Relaxed surfaces of Cu2HgSnSe2S2 (C2)

Miller indices refer to the conventional cell with roughly a = 12.7 Å, b = 5.8 Å, c = 5.8 Å, beta = 116.7°. A slab's termination, or an adsorbate's site, needn't be the most stable one. Unless it was free, the lattice is the bulk crystal's, which may come from another functional.

A (100) slab (4 Cu, 2 Hg, 4 S, 4 Se and 2 Sn atoms), relaxed in RPBE with the first 11 atoms held:
16
Lattice="5.8547 0 0 0 5.8793 0 0 0 25.7446" pbc="T T F"
Cu 5.835 0.061 6.999
Se 1.685 4.438 7.042
S 4.256 1.505 7.2
Hg 0.018 3.022 8.691
Sn 2.978 0.065 8.778
S 4.331 4.511 10.34
Se 1.507 1.489 10.419
Cu 2.9 3.201 11.643
Cu 5.828 5.773 11.602
Se 4.435 1.606 12.826
S 1.404 4.463 12.904
Sn 0.04 3.037 14.464
Hg 2.919 0.082 14.558
S 1.31 1.598 16.042
Cu 2.904 3.029 16.245
Se 4.599 4.544 16.202

A (11-1) slab (6 Cu, 3 Hg, 6 S, 6 Se and 3 Sn atoms), relaxed in r2SCAN+rVV10 with the first 8 atoms held:
24
Lattice="6.8588 0 0 -2.1689 6.5469 0 0 0 24.4798" pbc="T T F"
Sn 1.219 1.641 11.233
S 3.588 2.284 11.194
Hg 3.525 4.861 11.167
Se -0.795 5.63 11.195
Cu 4.692 1.687 13.08
S -0.053 2.511 13.144
Cu 0.047 4.767 13.313
Se 2.241 5.822 13.28
Sn 3.337 5.149 6.893
Se 3.889 2.534 7.16
S -1.017 5.413 7.242
Hg 1.822 1.162 7.44
Cu 0.212 4.916 9.077
Se -0.02 2.5 9.182
S 2.299 5.811 9.153
Cu 4.591 1.542 9.255
Se 3.579 2.333 15.131
S -0.967 5.659 15.149
Sn 3.556 4.9 15.297
Hg 0.938 1.736 15.517
Cu 0.384 4.736 16.658
Cu 4.958 1.332 16.777
S 2.301 5.759 17.172
Se -0.239 2.7 17.577

A (31-1) slab (8 Cu, 4 Hg, 8 S, 8 Se and 4 Sn atoms), relaxed in r2SCAN+rVV10 with the first 16 atoms held:
32
Lattice="6.8968 0 0 -0.0491 8.0532 0 0 0 25.0727" pbc="T T F"
Se 0.319 4.116 10.395
S 0.243 8.007 10.432
S 3.434 2.031 10.564
Se 3.438 6.059 10.711
Cu 2.403 0.124 11.236
Hg 5.9 2.005 11.315
Cu 2.52 3.918 11.422
Sn 5.915 6.098 11.369
Se 2.714 0.095 13.651
S 2.637 3.986 13.687
S 5.78 6.063 13.82
Se 5.832 2.037 13.967
Cu 4.748 4.156 14.491
Sn 1.412 2.076 14.624
Hg 1.349 6.036 14.571
Cu 4.866 7.95 14.677
Se 4.811 0.093 7.179
Se 1.055 2.036 7.33
S 4.72 4.022 7.333
S 0.862 6.065 7.329
Hg 3.261 6.072 7.843
Cu 0.013 4.122 7.966
Sn 3.496 2.081 8.077
Cu 0.107 7.989 8.124
Se 5.007 4.296 16.923
S 4.98 7.882 16.951
S 1.346 2.039 17.115
Cu 0.306 0.075 17.213
Hg 3.965 2.01 17.248
Cu 0.424 4.039 17.232
Se 1.468 6.12 17.285
Sn 3.865 6.155 18.504

A (011) slab (12 Cu, 6 Hg, 12 S, 12 Se and 6 Sn atoms), relaxed in r2SCAN+rVV10 with the first 19 atoms held:
48
Lattice="8.0534 0 0 -3.9712 11.8342 0 0 0 25.2073" pbc="T T F"
Se 2.038 2.35 10.479
Hg -1.923 9.819 10.934
Sn 2.038 9.797 10.997
S 0.136 11.269 11.488
Se 4.027 11.329 11.511
Cu 3.972 6.555 11.788
Cu 0.18 6.481 12.009
S 2.072 7.698 12.27
Se -1.956 7.593 12.376
Hg 6.108 3.228 12.832
Sn 2.015 3.206 12.894
S 0.113 4.678 13.386
Se 4.004 4.738 13.408
Cu -0.022 11.798 13.685
Cu -3.815 11.724 13.906
S 2.049 1.107 14.167
Se 6.075 1.002 14.273
Hg 2.114 8.471 14.729
Sn -1.979 8.449 14.791
Sn -2.068 11.049 6.721
Hg 6.041 0.162 7.619
S 0.257 0.873 7.727
Se 3.698 0.962 7.685
S -2.013 9.136 8.454
Se 2.067 9.154 8.506
Sn 5.994 4.336 8.563
Cu -0.059 8.174 8.724
Cu 4.15 8.037 8.781
Hg 2.078 4.851 9.605
Se -0.188 6.01 9.633
S 4.254 5.991 9.602
Cu -0.114 1.358 9.912
Cu 4.173 1.232 10.054
S 6.036 2.522 10.366
S 4.16 9.937 15.23
Se 0.023 10.009 15.238
Cu 0.021 5.336 15.593
Cu 4.159 5.273 15.783
S -1.94 6.409 16.083
Se 2.084 6.342 16.192
Sn 6.072 2.006 16.664
Hg 2.08 1.798 16.888
S 4.122 3.356 17.048
Se 0.024 3.463 17.168
Cu 4.078 11.004 17.169
Cu 0.112 11.094 17.324
S 2.124 11.735 17.9
Se -1.964 11.384 18.199

A (20-1) slab (12 Cu, 6 Hg, 12 S, 12 Se and 6 Sn atoms), relaxed in r2SCAN+rVV10 with the first 22 atoms held:
48
Lattice="6.8968 0 0 2.206 10.3635 0 0 0 29.4581" pbc="T T F"
S 4.606 3.685 11.598
S 2.261 8.866 11.598
Hg 3.317 1.534 12.199
Hg 7.869 6.716 12.199
S 0.851 1.985 12.8
S 5.403 7.167 12.8
Cu 4.489 5.16 13.319
Cu 9.04 10.342 13.319
Se 4.633 0.469 14.242
Se 2.288 5.651 14.242
Sn 0.986 3.498 14.729
Sn 5.538 8.679 14.729
Se 5.406 3.941 15.216
Se 3.061 9.122 15.216
Cu 4.322 1.963 16.139
Cu 1.977 7.145 16.139
S 2.211 2.601 16.658
S 6.763 7.782 16.658
Hg 0.923 0.45 17.259
Hg 5.474 5.632 17.259
S 5.354 0.901 17.86
S 3.008 6.083 17.86
S 3.419 2.93 7.703
S 7.75 8.54 7.686
Hg 2.996 7.689 8.136
Cu 7.24 6.721 8.811
Cu 2.199 1.518 8.872
Se 6.796 1.733 8.941
Se 4.865 6.547 9.213
Sn 3.449 4.327 9.551
Sn 7.894 10.011 9.768
Se 7.901 4.979 10.184
Se 5.356 10.163 10.173
Cu 6.674 2.92 11.022
Cu 4.334 8.14 11.052
Cu 2.319 4.007 18.433
Cu 6.727 9.22 18.441
Se 6.883 4.511 19.189
Se 4.458 9.704 19.293
Sn 5.345 2.533 19.714
Sn 3.241 7.458 19.881
Se 7.548 7.786 20.3
Cu 1.65 1.239 20.514
Se 3.054 3.107 20.528
Cu 5.856 5.979 20.634
Hg 8.064 9.944 21.327
S 6.698 1.742 21.673
S 4.206 6.616 21.845

A (42-1) slab (10 Cu, 5 Hg, 10 S, 10 Se and 5 Sn atoms), relaxed in r2SCAN+rVV10 with the first 13 atoms held:
40
Lattice="6.8968 0 0 -2.4436 12.5061 0 0 0 24.5337" pbc="T T F"
Sn 3.52 8.49 10.692
S 3.434 0.043 10.953
Cu -0.041 10.533 11.105
Se 0.319 2.1 11.333
Hg 3.457 12.328 11.671
Se 3.438 3.893 12.143
Cu 2.52 1.641 12.272
S 0.243 5.847 12.381
Sn 5.915 3.759 12.788
S 3.385 7.818 13.049
Cu 2.354 5.802 13.201
Se 0.27 9.875 13.429
Hg -1.046 7.597 13.767
Se 2.338 11.931 7.057
Se 1.088 1.112 7.727
Hg 1.433 10.034 8.301
S 4.745 2.993 8.369
Cu 4.235 11.849 8.511
S 0.859 4.871 8.635
Sn 3.433 1.036 8.666
Cu 0.017 2.855 8.996
Se 4.747 6.871 9.191
Hg 3.147 4.73 9.413
Se 0.955 8.454 10.123
Cu -0.096 6.124 10.166
S 4.751 10.612 10.252
Se 3.434 11.605 14.243
Cu 2.387 9.304 14.441
S 2.633 1.035 14.495
Cu 4.836 1.131 14.773
Sn -1.002 11.417 15.051
S 5.801 3.097 15.193
Hg 1.515 3.064 15.361
Se 2.544 5.355 15.597
Cu 4.862 5.018 15.81
Se -1.032 7.023 16.389
S 2.519 8.935 16.611
Cu 4.686 9.054 16.853
S -0.868 10.73 17.283
Sn 1.46 6.909 17.582

A (11-2) slab (10 Cu, 5 Hg, 10 S, 10 Se and 5 Sn atoms), relaxed in r2SCAN+rVV10 with the first 14 atoms held:
40
Lattice="6.8588 0 0 0.1895 10.594 0 0 0 26.4178" pbc="T T F"
Cu 2.334 0.037 11.015
S 3.588 4.411 11.533
Sn 1.219 3.831 11.813
Se 2.241 8.476 12.117
Cu 6.905 7.513 12.549
Se 1.374 1.451 12.75
Hg 5.694 0.728 13.016
S 6.806 5.361 13.25
Cu 4.692 4.575 13.504
S 5.947 8.949 14.021
Sn 3.578 8.37 14.301
Se 4.41 2.42 14.605
Cu 2.215 1.458 15.037
Se 3.732 5.989 15.238
Se 4.42 10.409 7.267
Se 4.05 2.285 7.553
S 2.393 6.98 7.951
Cu 2.636 9.161 8.136
Hg 1.773 2.598 8.56
S 1.092 0.047 9.105
Cu 0.635 6.373 9.098
Sn 5.841 9.926 9.409
Se 6.788 4.062 9.555
Cu 4.446 2.932 9.93
Hg 3.264 6.704 10.241
Se 5.893 7.551 10.336
S 4.422 0.851 10.863
Hg 1.118 5.544 15.49
S 2.281 9.906 15.753
Cu 6.98 9.164 16.065
S 1.139 2.966 16.326
Sn 5.669 2.311 16.844
Se 6.765 7.003 17.259
Cu 4.506 5.956 17.649
Cu 2.638 3.599 17.747
Hg 3.813 9.399 17.702
Se 6.13 10.58 17.845
S 4.665 3.821 18.452
Sn 1.661 5.855 18.909
S 3.564 7.413 19.125

A (210) slab (12 Cu, 6 Hg, 12 S, 12 Se and 6 Sn atoms), relaxed in r2SCAN+rVV10 with the first 16 atoms held:
48
Lattice="5.7014 0 0 0.0918 15.9298 0 0 0 24.5726" pbc="T T F"
S 4.31 1.668 11.122
Se 4.451 9.519 11.144
Hg 2.988 11.73 11.238
Sn 2.943 3.699 11.304
Cu 2.8 7.73 11.253
S 4.472 13.836 11.347
Cu 3.177 15.698 11.256
Se 4.331 5.847 11.46
S 1.505 7.602 13.112
Se 1.646 15.453 13.134
Hg 0.092 1.735 13.229
Cu 0.28 5.702 13.247
Cu 5.697 13.664 13.244
S 1.575 3.84 13.338
Sn 0.138 9.633 13.295
Se 1.526 11.781 13.451
S 4.218 5.812 7.089
Sn 2.784 7.89 7.091
S 4.503 2.188 7.24
Se 4.391 13.566 7.214
Se 4.531 9.808 7.3
Hg 3.488 0.068 7.667
Cu 3.338 3.948 7.837
Cu 3.261 11.633 7.982
Hg 5.674 5.996 9.087
Cu 5.552 1.793 9.172
Se 1.46 3.65 9.225
Cu 0.231 9.639 9.219
S 1.431 11.576 9.18
Sn 0.154 13.684 9.294
S 1.628 7.886 9.363
Se 1.504 15.865 9.441
Se 4.493 5.5 15.11
S 4.35 13.492 15.104
Cu 2.838 3.777 15.226
S 4.383 9.751 15.254
Sn 3.057 15.582 15.293
Hg 2.852 7.52 15.441
Cu 3.05 11.633 15.434
Se 4.326 1.835 15.454
Cu 0.397 9.491 16.612
Cu 0.647 1.728 16.688
Hg 0.649 13.348 16.753
S 1.673 3.613 17.125
S 1.596 15.671 17.213
Se 1.777 11.218 17.401
Sn 5.687 5.389 17.483
Se 1.422 7.642 17.585

A (51-2) slab (10 Cu, 5 Hg, 10 S, 10 Se and 5 Sn atoms), relaxed in r2SCAN+rVV10 with the first 15 atoms held:
40
Lattice="6.8968 0 0 2.2963 12.5156 0 0 0 24.6785" pbc="T T F"
Sn 3.569 3.275 10.636
S 3.385 11.654 10.917
Cu 7.072 1.184 11.254
S 7.14 9.614 11.329
Hg 5.851 11.824 11.649
Se 3.438 7.806 12.106
Cu 2.354 9.988 12.061
Se 7.216 5.848 12.306
Sn 5.915 8.014 12.731
S 3.434 3.878 13.012
Cu 2.52 5.923 13.349
S 7.189 1.838 13.424
Hg 5.9 4.048 13.744
Se 3.487 0.03 14.201
Cu 2.403 2.212 14.156
S 4.653 12.301 7.121
Se 7.936 10.563 7.684
Se 4.792 8.677 8.19
Hg 1.516 1.623 8.295
Cu 6.526 12.292 8.335
Sn 3.379 10.7 8.606
S 7.743 6.859 8.655
S 4.667 4.862 9.228
Cu 7 8.891 9.157
Hg 3.15 6.965 9.381
Cu 6.684 5.455 9.962
Se 1.003 3.236 10.067
Se 4.88 1.076 10.168
Se 2.576 10.61 14.423
Cu 4.894 10.493 14.801
Sn 5.972 0.337 14.968
S 5.785 8.524 15.184
Hg 8.36 8.494 15.377
S 2.573 6.343 15.572
Cu 4.751 6.632 15.756
Se 5.879 4.699 16.35
Se 2.509 2.638 16.526
Cu 4.808 2.636 16.795
S 6.164 0.987 17.211
Sn 1.513 4.856 17.449
